Relaxed crystal structures

InSb3Se6 (P21/m), relaxed in r2SCAN+rVV10:
{"group": "P2_1/m", "cell": {"a": 9.44, "b": 3.988, "c": 14.643, "beta": 89.5}, "sites": [["In", "2e", 0.1462, 0.25, 0.4466], ["Sb", "2e", 0.3278, 0.25, 0.9621], ["Sb", "2e", 0.5105, 0.25, 0.6373], ["Sb", "2e", 0.9738, 0.25, 0.2013], ["Se", "2e", 0.0237, 0.25, 0.6136], ["Se", "2e", -0.038, 0.25, -0.0893], ["Se", "2e", 0.3213, 0.25, 0.2976], ["Se", "2e", 0.5911, 0.25, 0.9097], ["Se", "2e", 0.6615, 0.25, 0.4854], ["Se", "2e", 0.6984, 0.25, 0.1831]]}

InSb3Se6 (P21/m), relaxed in r2SCAN+rVV10:
{"group": "P2_1/m", "cell": {"a": 12.69, "b": 3.929, "c": 11.214, "beta": 91.89}, "sites": [["In", "2e", 0.5291, 0.25, 0.1422], ["Sb", "2e", 0.647, 0.75, 0.4208], ["Sb", "2e", 0.0299, 0.25, 0.334], ["Sb", "2e", 0.1416, 0.75, 0.0456], ["Se", "2e", 0.6291, 0.75, 0.0204], ["Se", "2e", 0.7189, 0.25, 0.2832], ["Se", "2e", 0.4634, 0.75, 0.3112], ["Se", "2e", 0.1277, 0.75, 0.4571], ["Se", "2e", 0.2044, 0.25, 0.2059], ["Se", "2e", 0.9536, 0.75, 0.1326]]}

Ge2Sb2Se5 (P-3m1), relaxed in rev-vdW-DF2:
{"group": "P-3m1", "cell": {"a": 4.029, "c": 16.07}, "sites": [["Ge", "2d", "1/3", "2/3", 0.1013], ["Sb", "2c", 0, 0, 0.3198], ["Se", "1a", 0, 0, 0], ["Se", "2d", "1/3", "2/3", 0.4175], ["Se", "2d", "1/3", "2/3", 0.7998]]}
